Relaxed crystal structures

Au5BO4 (P-42m), relaxed in r2SCAN:
{"group": "P-42m", "cell": {"a": 4.533, "c": 7.195}, "sites": [["Au", "1a", 0, 0, 0], ["Au", "4m", 0, 0.5, 0.2027], ["B", "1c", 0, 0, 0.5], ["O", "4n", 0.1934, 0.1934, 0.3927]]}

Au5BO4 (C2/c), relaxed in r2SCAN:
{"group": "I2/a", "cell": {"a": 6.354, "b": 14.876, "c": 6.903, "beta": 106.17}, "sites": [["Au", "4e", 0.25, 0.1417, 0], ["Au", "8f", 0.3249, 0.9797, 0.7385], ["Au", "8f", 0.4919, 0.1608, 0.5005], ["B", "4e", 0.25, 0.8329, 0], ["O", "4e", 0.25, 0.7413, 0], ["O", "8f", 0.4168, 0.8797, 0.9553], ["O", "4e", 0.25, 0.4288, 0]]}

Au5BO4 (C2), relaxed in r2SCAN:
{"group": "C2", "cell": {"a": 9.813, "b": 4.19, "c": 56.471, "beta": 88.5}, "sites": [["Au", "4c", 0.5351, -0.0545, 0.117], ["Au", "4c", 0.7953, -0.0321, 0.139], ["Au", "4c", 0.0365, 0.2318, 0.1748], ["Au", "4c", 0.7635, 0.2338, 0.1956], ["Au", "4c", 0.5074, 0.4906, 0.2321], ["Au", "4c", 0.7751, 0.5, 0.2523], ["Au", "4c", 0.0104, 0.8122, 0.2933], ["Au", "4c", 0.2311, 0.375, 0.3084], ["Au", "4c", 0.4081, 0.8553, 0.3227], ["Au", "4c", 0.6098, 0.3562, 0.3378], ["Au", "4c", 0.8188, 0.8672, 0.3543], ["Au", "4c", 0.0222, 0.3565, 0.3693], ["Au", "4c", 0.2214, 0.8655, 0.3842], ["Au", "4c", 0.4265, 0.3582, 0.4], ["Au", "4c", 0.6316, 0.8618, 0.4155], ["Au", "4c", 0.8344, 0.3594, 0.4306], ["Au", "4c", 0.0377, 0.8599, 0.4461], ["Au", "4c", 0.2416, 0.3599, 0.4614], ["Au", "4c", 0.4449, 0.8594, 0.4769], ["Au", "4c", 0.6485, 0.3604, 0.4924], ["B", "4c", 0.792, 0.8091, 0.0901], ["B", "4c", 0.9288, 0.5108, 0.0568], ["B", "4c", 0.0237, 0.0109, 0.0408], ["B", "4c", 0.2032, 0.019, 0.0084], ["O", "4c", 0.8906, 0.8161, 0.1085], ["O", "4c", 0.6744, -0.0163, 0.0904], ["O", "4c", 0.6623, 0.6414, 0.13], ["O", "4c", 0.4196, 0.8436, 0.1463], ["O", "4c", 0.6677, 0.0965, 0.1663], ["O", "4c", 0.9, 0.9181, 0.1854], ["O", "4c", 0.1342, 0.1021, 0.2041], ["O", "4c", 0.8813, 0.3552, 0.2233], ["O", "4c", 0.641, 0.1798, 0.243], ["O", "4c", 0.3966, 0.3677, 0.2608], ["O", "4c", 0.6542, 0.6463, 0.2787], ["O", "4c", 0.8271, 0.6224, 0.0714], ["O", "4c", 0.9502, 0.1901, 0.0568], ["O", "4c", 1.0012, 0.6915, 0.041], ["O", "4c", 0.1119, 0.1424, 0.0245], ["O", "4c", 0.2373, 0.7048, 0.0089]]}

Au5BO4 (P1), relaxed in r2SCAN:
{"group": "P1", "cell": {"a": 5.365, "b": 4.08, "c": 15.648, "alpha": 96.7, "beta": 96.56, "gamma": 64.01}, "sites": [["Au", "1a", 0.15, 0.571, 0.4448], ["Au", "1a", 0.6991, 0.363, 0.5247], ["Au", "1a", 0.2034, 0.5115, 0.6721], ["Au", "1a", 0.6696, 0.8663, 0.7336], ["Au", "1a", 1.0403, 0.1814, 0.7836], ["Au", "1a", 0.4438, 0.5051, 0.8407], ["Au", "1a", 0.8872, 0.8433, 0.9063], ["Au", "1a", 0.2874, 0.1739, 0.9622], ["Au", "1a", 0.673, 0.4891, 0.011], ["Au", "1a", 0.1459, 0.8259, 0.0749], ["B", "1a", 0.642, 0.1803, 0.3412], ["B", "1a", 0.6293, 0.8868, 0.1904], ["O", "1a", 0.8495, 0.0894, 0.4111], ["O", "1a", 0.385, 0.4552, 0.3452], ["O", "1a", 0.4345, 0.1448, 0.497], ["O", "1a", 0.9463, 0.6227, 0.5494], ["O", "1a", 0.5043, 0.6397, 0.627], ["O", "1a", 0.7441, 0.9848, 0.2658], ["O", "1a", 0.801, 0.75, 0.1225], ["O", "1a", 0.3696, 0.9077, 0.1848]]}

Au5BO4 (P1), relaxed in r2SCAN:
{"group": "P1", "cell": {"a": 5.607, "b": 4.386, "c": 53.396, "alpha": 89.55, "beta": 89.13, "gamma": 66.81}, "sites": [["Au", "1a", 0.105, 0.393, 0.1226], ["Au", "1a", 0.6231, 0.1569, 0.1454], ["Au", "1a", 0.1114, 0.1739, 0.1822], ["Au", "1a", 0.5698, 0.4453, 0.2036], ["Au", "1a", 0.0638, 0.9471, 0.2412], ["Au", "1a", 0.6002, 0.6776, 0.2622], ["Au", "1a", 0.0956, 0.676, 0.2998], ["Au", "1a", 0.5537, 0.945, 0.3209], ["Au", "1a", 0.048, 0.4451, 0.3585], ["Au", "1a", 0.5843, 0.1775, 0.3794], ["Au", "1a", 0.0787, 0.1882, 0.4176], ["Au", "1a", 0.5342, 0.4766, 0.4367], ["Au", "1a", 0.192, 1.0713, 0.4869], ["Au", "1a", 0.859, 0.7635, 0.4906], ["Au", "1a", 0.4969, 0.4105, 0.4937], ["Au", "1a", 0.1894, 0.4549, 0.5336], ["Au", "1a", 0.87, 0.1207, 0.5331], ["Au", "1a", 0.5261, 0.7975, 0.5345], ["Au", "1a", 0.1907, -0.1071, 0.5774], ["Au", "1a", 0.8593, 0.558, 0.5767], ["Au", "1a", 0.5268, 0.227, 0.5766], ["Au", "1a", 0.1849, 0.4677, 0.62], ["Au", "1a", 0.85, 0.1349, 0.6203], ["Au", "1a", 0.5192, 0.8015, 0.6202], ["Au", "1a", 0.177, 0.0631, 0.6634], ["Au", "1a", 0.8446, 0.7286, 0.6635], ["Au", "1a", 0.5097, 0.3975, 0.6635], ["Au", "1a", 0.1693, 0.6588, 0.7069], ["Au", "1a", 0.8363, 0.3239, 0.7068], ["Au", "1a", 0.5045, 0.9913, 0.7066], ["Au", "1a", 0.1637, 0.251, 0.7497], ["Au", "1a", 0.8307, 0.9187, 0.7505], ["Au", "1a", 0.497, 0.5868, 0.7498], ["Au", "1a", 0.162, 0.8422, 0.7937], ["Au", "1a", 0.8246, 0.5078, 0.7932], ["Au", "1a", 0.4901, 0.1765, 0.7928], ["Au", "1a", 0.1685, 0.41, 0.8351], ["Au", "1a", 0.8215, 1.0873, 0.8354], ["Au", "1a", 0.4902, 0.7483, 0.8374], ["Au", "1a", 0.7004, 0.871, 0.8813], ["B", "1a", 0.609, 0.0222, 0.0946], ["B", "1a", 0.8847, 0.6292, 0.0604], ["B", "1a", 0.0644, 1.0398, 0.0448], ["B", "1a", 0.3974, 0.878, 0.01], ["B", "1a", 0.5673, 0.2938, 0.9929], ["B", "1a", 0.9175, 0.1221, 0.9594], ["B", "1a", 0.0312, 0.5664, 0.9398], ["B", "1a", 0.1865, 0.4431, 0.8957], ["O", "1a", 0.8026, 0.9104, 0.1137], ["O", "1a", 0.3842, 0.3023, 0.0957], ["O", "1a", 0.3583, 0.9866, 0.1368], ["O", "1a", 0.8748, 0.3915, 0.1523], ["O", "1a", 0.3735, 0.3971, 0.1737], ["O", "1a", 0.8409, 0.0205, 0.1931], ["O", "1a", 0.3114, 0.9314, 0.2122], ["O", "1a", 0.8093, 0.432, 0.2324], ["O", "1a", 0.3329, 0.5219, 0.2517], ["O", "1a", 0.8548, 0.9055, 0.2709], ["O", "1a", 0.3524, 0.9045, 0.2911], ["O", "1a", 0.8252, 0.5203, 0.3102], ["O", "1a", 0.2965, 0.4293, 0.3296], ["O", "1a", 0.7938, 0.9288, 0.3497], ["O", "1a", 0.3173, 0.0205, 0.369], ["O", "1a", 0.8381, 0.4058, 0.3882], ["O", "1a", 0.3332, 0.4154, 0.4076], ["O", "1a", 0.8053, 0.0386, 0.4279], ["O", "1a", 0.2973, 0.9484, 0.4463], ["O", "1a", 0.7543, 0.4624, 0.4659], ["O", "1a", 0.6715, 0.8371, 0.0734], ["O", "1a", 0.9151, 0.3031, 0.0594], ["O", "1a", 0.0477, 0.7391, 0.0477], ["O", "1a", 0.2219, 0.083, 0.0266], ["O", "1a", 0.4279, 0.5541, 0.008], ["O", "1a", 0.5416, 0.9977, 0.995], ["O", "1a", 0.736, 0.3289, 0.9754], ["O", "1a", 0.968, 0.7901, 0.9587], ["O", "1a", 0.0527, 0.2472, 0.9437], ["O", "1a", 0.0671, 0.6539, 0.9157], ["O", "1a", 0.0295, 0.4605, 0.8755], ["O", "1a", 0.44, 0.2645, 0.8968]]}

Au5BO4 (P1), relaxed in r2SCAN:
{"group": "P1", "cell": {"a": 5.396, "b": 4.171, "c": 56.279, "alpha": 91.8, "beta": 90.72, "gamma": 66.88}, "sites": [["Au", "1a", 0.105, 0.446, 0.1172], ["Au", "1a", 0.6305, 0.216, 0.1392], ["Au", "1a", 0.1243, 0.2478, 0.175], ["Au", "1a", 0.586, 0.5269, 0.1959], ["Au", "1a", 0.0855, 0.0445, 0.2324], ["Au", "1a", 0.6245, 0.7849, 0.2531], ["Au", "1a", 0.1252, 0.7998, 0.2895], ["Au", "1a", 0.5863, 0.0777, 0.3102], ["Au", "1a", 0.0858, 0.5937, 0.3467], ["Au", "1a", 0.6251, 0.3346, 0.3674], ["Au", "1a", 0.1265, 0.354, 0.404], ["Au", "1a", 0.5861, 0.6423, 0.4241], ["Au", "1a", 0.1003, 0.2163, 0.4651], ["Au", "1a", 0.6522, 0.0102, 0.4802], ["Au", "1a", 0.2962, 0.6735, 0.4947], ["Au", "1a", 0.8861, 0.3847, 0.5096], ["Au", "1a", 0.4633, 0.1116, 0.5261], ["Au", "1a", 0.0498, 0.8138, 0.5411], ["Au", "1a", 0.6482, 0.528, 0.556], ["Au", "1a", 0.2328, 0.2352, 0.5717], ["Au", "1a", 0.8174, 0.952, 0.5873], ["Au", "1a", 0.4078, 0.6614, 0.6024], ["Au", "1a", -0.0029, 0.3707, 0.6178], ["Au", "1a", 0.5837, 0.0857, 0.6333], ["Au", "1a", 0.1717, 0.7939, 0.6487], ["Au", "1a", 0.7609, 0.509, 0.6641], ["Au", "1a", 0.3491, 0.2174, 0.6793], ["Au", "1a", 0.9383, 0.9308, 0.6948], ["Au", "1a", 0.5262, 0.6419, 0.7102], ["Au", "1a", 0.1146, 0.3522, 0.7255], ["Au", "1a", 0.7039, 0.0666, 0.7409], ["Au", "1a", 0.2902, 0.7716, 0.7563], ["Au", "1a", 0.8787, 0.4931, 0.7717], ["Au", "1a", 0.4638, 0.1921, 0.7869], ["Au", "1a", 0.0537, 0.9208, 0.8025], ["Au", "1a", 0.6412, 0.6154, 0.8172], ["Au", "1a", 0.2044, 0.3624, 0.8333], ["Au", "1a", 0.8115, 0.0626, 0.8492], ["Au", "1a", 0.4081, 0.7597, 0.8611], ["Au", "1a", 0.87, 0.6504, 0.89], ["B", "1a", 0.6088, 0.0483, 0.0902], ["B", "1a", 0.8733, 0.6057, 0.0569], ["B", "1a", 0.0593, 1.0042, 0.0409], ["B", "1a", 0.4119, 0.8199, 0.0091], ["B", "1a", 0.5939, 0.2208, 0.9924], ["B", "1a", 0.953, 0.0245, 0.961], ["B", "1a", 0.1179, 0.4363, 0.9435], ["B", "1a", 0.3656, 0.2377, 0.9058], ["O", "1a", 0.8098, 0.96, 0.1086], ["O", "1a", 0.375, 0.3395, 0.0906], ["O", "1a", 0.3638, 0.0202, 0.1304], ["O", "1a", 0.8833, 0.4662, 0.1464], ["O", "1a", 0.3857, 0.4771, 0.1667], ["O", "1a", 0.8568, 0.0733, 0.1855], ["O", "1a", 0.3271, 0.0282, 0.2044], ["O", "1a", 0.8275, 0.5375, 0.2237], ["O", "1a", 0.3568, 0.6002, 0.2427], ["O", "1a", 0.8821, 0.0255, 0.2615], ["O", "1a", 0.3823, 0.0335, 0.281], ["O", "1a", 0.8572, 0.6244, 0.2997], ["O", "1a", 0.3282, 0.5778, 0.3188], ["O", "1a", 0.8282, 0.0861, 0.338], ["O", "1a", 0.3572, 0.1497, 0.3571], ["O", "1a", 0.8819, 0.5753, 0.3759], ["O", "1a", 0.3826, 0.5849, 0.3951], ["O", "1a", 0.858, 0.1837, 0.4147], ["O", "1a", 0.3381, 0.1364, 0.4327], ["O", "1a", 0.8183, 0.6871, 0.4504], ["O", "1a", 0.6742, 0.8247, 0.0711], ["O", "1a", 0.9208, 0.2606, 0.0572], ["O", "1a", 0.0105, 0.7092, 0.0407], ["O", "1a", 0.2311, 0.0418, 0.0247], ["O", "1a", 0.4846, 0.4692, 0.0099], ["O", "1a", 0.5258, 0.9402, 0.9917], ["O", "1a", 0.7674, 0.2511, 0.976], ["O", "1a", 1.0167, 0.6753, 0.9615], ["O", "1a", 0.088, 0.1299, 0.9447], ["O", "1a", 0.2492, 0.4835, 0.9241], ["O", "1a", 0.1998, 0.1812, 0.8887], ["O", "1a", 0.6346, 0.0991, 0.9049]]}

AuBO3 (C2), no spin, relaxed in r2SCAN:
{"group": "C2", "cell": {"a": 9.399, "b": 3.991, "c": 7.674, "beta": 118.25}, "sites": [["Au", "4c", 0.1672, 0.326, 0.1015], ["B", "4c", 0.0088, 0.2367, 0.6721], ["O", "4c", 0.1661, 0.2161, 0.8386], ["O", "4c", 0.8785, 0.3805, 0.672], ["O", "2b", 0, 0.1209, 0.5], ["O", "2a", 0, -0.0158, 0]]}

AuBO3 (P21/c), no spin, relaxed in r2SCAN:
{"group": "P2_1/c", "cell": {"a": 9.009, "b": 4.41, "c": 6.934, "beta": 112.69}, "sites": [["Au", "4e", 0.0997, 0.7555, 0.1527], ["B", "4e", 0.4246, 0.5908, 0.2232], ["O", "4e", 0.9034, 1.0223, 0.1015], ["O", "4e", 0.2744, 0.4766, 0.1697], ["O", "4e", 0.4477, 0.8994, 0.2437]]}

Au5BO4 (P21/c), relaxed in r2SCAN:
{"group": "P2_1/c", "cell": {"a": 37.646, "b": 4.449, "c": 7.019, "beta": 89.07}, "sites": [["Au", "4e", 0.0215, 0.7559, 0.1016], ["Au", "4e", 0.1971, 0.2466, 0.374], ["Au", "4e", 0.2405, 0.755, 0.5756], ["Au", "4e", 0.3174, 0.2266, 0.6471], ["Au", "4e", 0.3249, 0.7661, 0.3788], ["Au", "4e", 0.3831, 0.7524, 0.6331], ["Au", "4e", 0.3776, 0.2478, 0.3837], ["Au", "4e", 0.4384, 0.2507, 0.6291], ["Au", "4e", 0.442, 0.7491, 0.3795], ["Au", "4e", 0.5015, 0.7508, 0.6249], ["B", "4e", 0.0926, 0.5826, 0.0015], ["B", "4e", 0.1257, 0.4173, 0.474], ["O", "4e", 0.9791, 0.0309, 0.1509], ["O", "4e", 0.0594, 0.472, 0.0294], ["O", "4e", 0.0979, 0.8889, 0.0083], ["O", "4e", 0.1204, 0.1111, 0.4671], ["O", "4e", 0.1589, 0.5281, 0.4464], ["O", "4e", 0.1977, 0.0307, 0.6261], ["O", "4e", 0.2401, 0.9753, 0.3223], ["O", "4e", 0.28, 0.4996, 0.4867]]}

Au5BO4 (P-1), relaxed in r2SCAN:
{"group": "P-1", "cell": {"a": 39.181, "b": 4.383, "c": 6.849, "alpha": 91.64, "beta": 86.9, "gamma": 89.03}, "sites": [["Au", "2i", 0.0217, 0.7544, 0.0949], ["Au", "2i", 0.0217, 0.7429, 0.5959], ["Au", "2i", 0.193, 0.2282, 0.3424], ["Au", "2i", 0.1937, 0.2308, 0.8372], ["Au", "2i", 0.2396, 0.7277, 0.5295], ["Au", "2i", 0.2364, 0.7291, 0.0294], ["Au", "2i", 0.2871, 0.2801, 0.1894], ["Au", "2i", 0.3176, 0.6942, 0.9116], ["Au", "2i", 0.3255, 0.243, 0.6099], ["Au", "2i", 0.3386, 0.8055, 0.2974], ["Au", "2i", 0.3589, 0.2247, 0.9788], ["Au", "2i", 0.3729, 0.769, 0.653], ["Au", "2i", 0.3857, 0.2774, 0.3528], ["Au", "2i", 0.4015, 0.7332, 1.0427], ["Au", "2i", 0.4178, 0.2682, 0.7192], ["Au", "2i", 0.4328, 0.7603, 0.4081], ["Au", "2i", 0.4467, 0.2375, 0.0983], ["Au", "2i", 0.4617, 0.7637, 0.7854], ["Au", "2i", 0.4779, 0.2529, 0.4671], ["Au", "2i", 0.493, 0.739, 0.1552], ["B", "2i", 0.0919, 0.5941, 0.9768], ["B", "2i", 0.0906, 0.8931, 0.4885], ["B", "2i", 0.1226, 0.3872, 0.4586], ["B", "2i", 0.1241, 0.0883, 0.9456], ["O", "2i", 0.9785, 0.0142, 0.1535], ["O", "2i", 0.9798, 0.4868, 0.6606], ["O", "2i", 0.0604, 0.4808, 0.0137], ["O", "2i", 0.0586, 0.0147, 0.5106], ["O", "2i", 0.0966, 0.904, 0.9813], ["O", "2i", 0.0953, 0.5827, 0.4992], ["O", "2i", 0.1182, 0.0771, 0.455], ["O", "2i", 0.1193, 0.3985, 0.9352], ["O", "2i", 0.1541, 0.5012, 0.4213], ["O", "2i", 0.1561, 0.9655, 0.9214], ["O", "2i", 0.1945, -0.0132, 0.5871], ["O", "2i", 0.1948, 0.4648, 0.0934], ["O", "2i", 0.2363, 0.9704, 0.2824], ["O", "2i", 0.2367, 0.4841, 0.7739], ["O", "2i", 0.2865, 0.5315, 0.4498], ["O", "2i", 0.2746, 0.0054, 0.9504]]}

Au5BO4 (P-1), relaxed in r2SCAN:
{"group": "P-1", "cell": {"a": 37.7, "b": 4.477, "c": 6.997, "alpha": 90.02, "beta": 89.52, "gamma": 86.11}, "sites": [["Au", "2i", 0.0214, 0.7435, 0.102], ["Au", "2i", 0.0214, 0.7319, 0.602], ["Au", "2i", 0.1969, 0.1345, 0.3778], ["Au", "2i", 0.1967, 0.1414, 0.8777], ["Au", "2i", 0.2401, 0.6185, 0.5805], ["Au", "2i", 0.24, 0.6094, 0.0791], ["Au", "2i", 0.32, 0.04, 0.6372], ["Au", "2i", 0.3192, 0.0771, 0.1442], ["Au", "2i", 0.3227, 0.5752, 0.3694], ["Au", "2i", 0.3224, 0.5396, 0.8807], ["Au", "2i", 0.3804, 0.6268, 0.6305], ["Au", "2i", 0.3809, 0.6256, 0.1316], ["Au", "2i", 0.3799, 0.1192, 0.3781], ["Au", "2i", 0.3801, 0.1239, 0.881], ["Au", "2i", 0.4398, 0.1875, 0.6262], ["Au", "2i", 0.4403, 0.1862, 0.1281], ["Au", "2i", 0.4405, 0.6865, 0.3784], ["Au", "2i", 0.44, 0.6876, 0.8787], ["Au", "2i", 0.4997, 0.7508, 0.6254], ["Au", "2i", 0.5002, 0.7496, 0.1253], ["B", "2i", 0.0925, 0.5282, 0.0035], ["B", "2i", 0.0925, 0.8654, 0.5024], ["B", "2i", 0.1255, 0.3464, 0.4758], ["B", "2i", 0.1254, 0.0094, 0.9769], ["O", "2i", 0.9791, 0.0425, 0.1505], ["O", "2i", 0.9791, 0.4815, 0.6506], ["O", "2i", 0.0591, 0.4389, 0.0301], ["O", "2i", 0.0592, 0.993, 0.53], ["O", "2i", 0.0979, 0.8298, 0.0102], ["O", "2i", 0.0979, 0.5576, 0.5087], ["O", "2i", 0.12, 0.0449, 0.4687], ["O", "2i", 0.12, 0.3172, 0.9704], ["O", "2i", 0.1588, 0.4361, 0.4498], ["O", "2i", 0.1588, 0.8818, 0.9499], ["O", "2i", 0.1972, 0.9177, 0.6295], ["O", "2i", 0.1974, 0.3576, 0.1301], ["O", "2i", 0.2399, 0.8395, 0.3268], ["O", "2i", 0.2394, 0.3883, 0.8269], ["O", "2i", 0.2797, 0.3419, 0.4957], ["O", "2i", 0.2792, 0.841, 0.9853]]}

Au2O (Pn-3m), no spin, relaxed in r2SCAN:
{"group": "Pn-3m", "origin": 1, "cell": {"a": 4.728}, "sites": [["Au", "4b", 0.25, 0.25, 0.25], ["O", "2a", 0, 0, 0]]}

Au5BO4 (P2/c), relaxed in r2SCAN:
{"group": "P2/c", "cell": {"a": 16.56, "b": 3.92, "c": 9.086, "beta": 105.05}, "sites": [["Au", "2a", 0, 0, 0], ["Au", "2f", 0.5, 0.2475, 0.25], ["Au", "4g", 0.1452, 0.0151, 0.818], ["Au", "4g", 0.3326, 0.2494, 0.0915], ["Au", "4g", 0.3764, 0.2502, 0.8089], ["Au", "4g", 0.4389, 0.2499, 0.5228], ["B", "4g", 0.1476, 0.494, 0.5719], ["O", "4g", 0.0889, 0.2872, 0.1376], ["O", "4g", 0.0888, 0.2877, 0.4475], ["O", "4g", 0.1987, 0.3123, 0.9947], ["O", "4g", 0.1999, 0.3069, 0.6939]]}

Au5B3O12 (Pccm), no spin, relaxed in r2SCAN:
{"group": "Pccm", "cell": {"a": 13.847, "b": 3.82, "c": 9.143}, "sites": [["Au", "2a", 0, 0, 0], ["Au", "4i", 0.1731, 0, 0.25], ["Au", "4q", 0.3404, 1.0257, 0], ["B", "2g", 0, 0.5, 0.25], ["B", "4j", 0.346, 0.5, 0.25], ["O", "8r", 0.0647, 0.7022, 0.154], ["O", "8r", 0.2747, 0.7161, 0.1542], ["O", "8r", 0.4023, 0.314, 0.1489]]}

Au5BO4 (P2/c), no spin, relaxed in r2SCAN:
{"group": "P2/c", "cell": {"a": 31.529, "b": 3.877, "c": 9.218, "beta": 94.4}, "sites": [["Au", "2a", 0, 0, 0], ["Au", "4g", 0.0789, -0.0091, 0.7706], ["Au", "4g", 0.153, 0.0028, 0.5402], ["Au", "4g", 0.2271, 0.0141, 0.3078], ["Au", "4g", 0.3219, 0.2478, 0.5164], ["Au", "4g", 0.3443, 0.2513, 0.2214], ["Au", "4g", 0.3767, 0.249, 0.9157], ["Au", "4g", 0.407, 0.2486, 0.6242], ["Au", "4g", 0.4383, 0.2513, 0.3319], ["Au", "4g", 0.4692, 0.25, 0.0412], ["Au", "2f", 0.5, 0.7507, 0.25], ["B", "4g", 0.0781, 0.5011, 0.5204], ["B", "4g", 0.2285, 0.4914, 0.0612], ["O", "4g", 0.0505, 0.3029, 0.1093], ["O", "4g", 0.0507, 0.305, 0.4167], ["O", "4g", 0.1073, 0.2931, 0.9338], ["O", "4g", 0.1072, 0.2963, 0.6228], ["O", "4g", 0.1988, 0.291, 0.6471], ["O", "4g", 0.1985, 0.286, 0.9573], ["O", "4g", 0.2542, 0.3135, 0.4661], ["O", "4g", 0.2553, 0.3022, 0.1643]]}

Au5BO4 (P2/c), relaxed in r2SCAN+rVV10:
{"group": "P2/c", "cell": {"a": 16.441, "b": 3.888, "c": 9.077, "beta": 104.91}, "sites": [["Au", "2a", 0, 0, 0], ["Au", "2f", 0.5, 0.2468, 0.25], ["Au", "4g", 0.1458, 0.0133, 0.8156], ["Au", "4g", 0.3327, 0.2473, 0.0912], ["Au", "4g", 0.3752, 0.2513, 0.8087], ["Au", "4g", 0.4395, 0.2503, 0.5228], ["B", "4g", 0.1482, 0.4924, 0.5693], ["O", "4g", 0.0893, 0.2909, 0.1363], ["O", "4g", 0.0887, 0.288, 0.445], ["O", "4g", 0.1994, 0.313, 0.9915], ["O", "4g", 0.2013, 0.3029, 0.6906]]}
